Relaxed structures: Im-3m V(100) on R-3m AgScO2(01-12)

5 cells of V(100) on 2 of AgScO2(01-12), with [012] along [2-1-10]; the film is strained by −3.0% and −3.9% in the plane and +3.5% along its normal. The learned potential PET-MAD placed the film on the substrate, for up to three pairs of terminations. DFT then relaxed up to 6 Å on each side of the interface, with the rest of the substrate held and the rest of the film rigid, and the same atoms of each slab alone.

The interface (Ag14O28Sc14V40), relaxed in r2SCAN+rVV10:
96
Lattice="6.3988 0 0 0 6.4604 0 0 0 43.2" pbc="T T F"
O 3.198 3.623 6.693
O 6.398 3.623 6.693
Ag 3.199 1.649 7.272
Ag 6.398 1.649 7.272
Sc 1.601 4.682 7.283
Sc 4.8 4.682 7.283
O 0 6.079 7.718
O 3.2 6.079 7.718
O 1.6 4.469 9.296
O 4.8 4.469 9.296
Sc 0 5.757 9.802
Sc 3.199 5.757 9.802
Ag 1.601 2.486 9.878
Ag 4.8 2.486 9.878
O 1.601 0.5 10.413
O 4.8 0.5 10.413
O 0 5.272 11.873
O 3.199 5.272 11.873
Sc 1.6 0.061 12.463
Sc 4.799 0.061 12.463
Ag 0 3.292 12.463
Ag 3.199 3.292 12.463
O 0 1.311 13.054
O 3.199 1.311 13.054
O 1.6 6.064 14.528
O 4.799 6.064 14.528
Sc 0 0.854 15.118
Sc 3.199 0.854 15.118
Ag 1.6 4.084 15.118
Ag 4.799 4.084 15.118
O 1.6 2.103 15.709
O 4.799 2.103 15.709
O 0 0.396 17.183
O 3.199 0.396 17.183
Sc 1.6 1.646 17.773
Sc 4.799 1.646 17.773
Ag 0 4.876 17.773
Ag 3.199 4.876 17.773
O 0 2.896 18.364
O 3.199 2.896 18.364
O 1.605 1.176 19.821
O 4.792 1.181 19.818
Sc 0.004 2.383 20.429
Sc 3.194 2.436 20.41
Ag 4.803 5.648 20.435
Ag 1.589 5.65 20.484
O 1.583 3.663 21.145
O 4.811 3.669 21.111
O 6.388 1.807 22.409
O 3.203 1.888 22.357
Sc 4.829 2.957 23.03
Sc 1.578 2.945 23.086
Ag 3.207 0.428 23.995
O 6.365 3.959 23.99
Ag 0.382 6.367 24.019
O 3.172 3.758 24.31
V 6.269 4.017 25.836
V 2.655 5.082 25.785
V 3.521 2.69 25.885
V 4.925 0.279 26.114
V 1.297 1.227 26.113
V 5.65 2.101 27.42
V 1.791 3.344 27.418
V 4.379 4.651 27.42
V 0.556 5.93 27.392
V 3.1 0.737 27.563
V 6.293 4.028 28.92
V 5.021 0.16 28.994
V 1.187 1.426 28.988
V 3.751 2.737 29.016
V 2.454 5.287 28.991
V 1.828 3.4 30.524
V 4.39 4.676 30.534
V 0.54 5.969 30.544
V 3.104 0.802 30.567
V 5.674 2.102 30.552
V 5.026 0.166 32.074
V 1.187 1.458 32.074
V 3.747 2.75 32.074
V 6.306 4.042 32.074
V 2.467 5.335 32.074
V 3.105 0.812 33.643
V 5.664 2.104 33.643
V 1.825 3.396 33.643
V 4.384 4.688 33.643
V 0.545 5.98 33.643
V 5.024 0.163 35.175
V 1.184 1.455 35.175
V 3.744 2.747 35.175
V 6.303 4.04 35.175
V 2.464 5.332 35.175
V 3.099 0.808 36.592
V 5.659 2.1 36.592
V 1.819 3.392 36.592
V 4.379 4.684 36.592
V 0.539 5.976 36.592

The strained slab of Im-3m V(100) alone (V40), relaxed in r2SCAN+rVV10:
40
Lattice="6.3988 0 0 0 6.4604 0 0 0 24" pbc="T T F"
V 4.997 0.175 6.724
V 1.158 1.467 6.724
V 3.718 2.759 6.724
V 6.277 4.051 6.724
V 2.438 5.343 6.724
V 3.083 0.823 8.128
V 5.642 2.115 8.128
V 1.803 3.408 8.128
V 4.362 4.7 8.128
V 0.523 5.992 8.128
V 5.005 0.178 9.649
V 1.165 1.47 9.649
V 3.725 2.763 9.649
V 6.284 4.055 9.649
V 2.445 5.347 9.649
V 3.087 0.826 11.23
V 5.646 2.118 11.23
V 1.807 3.41 11.23
V 4.367 4.702 11.23
V 0.527 5.994 11.23
V 5.007 0.18 12.751
V 1.168 1.472 12.751
V 3.727 2.764 12.751
V 6.287 4.056 12.751
V 2.448 5.348 12.751
V 3.085 0.825 14.32
V 5.645 2.117 14.32
V 1.806 3.409 14.32
V 4.365 4.701 14.32
V 0.526 5.994 14.32
V 5.004 0.177 15.851
V 1.165 1.469 15.851
V 3.724 2.761 15.851
V 6.284 4.053 15.851
V 2.445 5.345 15.851
V 3.08 0.821 17.268
V 5.639 2.113 17.268
V 1.8 3.405 17.268
V 4.36 4.697 17.268
V 0.52 5.99 17.268
